Crystal record: MoSbS3 (P3m1)

The formula and the starting structure were drawn at random, so another structure may well be more stable.

How was it computed?
Structure relaxed by rev-vdW-DF2 in the program VASP. Also run on that structure: rSCAN (GPAW).

Computing times, on virtual CPUs of a shared server
Method | k-points | One run
rev-vdW-DF2 (VASP) | 11×11×5 | not given
rSCAN (GPAW) | 11×11×5 | 4.9 min on 4 CPUs
One run is the wall time to compute the 5-atom cell from scratch, at fixed geometry with those k-points, plus any analysis of its bands, orbitals and charges, which differs between methods.

A machine-learned potential finds that this structure, once disturbed, distorts and gains at least 118 meV per atom. The density of states is a broadened average over interpolated bands, and can be 20% or more from the value at the Fermi level itself. The formation energy's elemental references include the S8 molecule.

Where are the atoms?
Trigonal, P3m1 (No. 156), with a = 3.957 Å, c = 7.752 Å
S 1c (2/3, 1/3, 0.969), 1a (0, 0, 0.371), 1b (1/3, 2/3, 0.673)
Mo 1a (0, 0, 0.678)
Sb 1b (1/3, 2/3, 0.176)

What does the calculation predict?
Property | Method and value
Formation energy (eV/atom) | rev-vdW-DF2 gives −0.217
Volume per atom (Å³) | rev-vdW-DF2 gives 21.02
Density of states at E_F (states/eV per atom) | rev-vdW-DF2 gives 0.51, rSCAN gives 0.44

It has no band gap in rev-vdW-DF2, and the states at the Fermi level are mainly Mo d.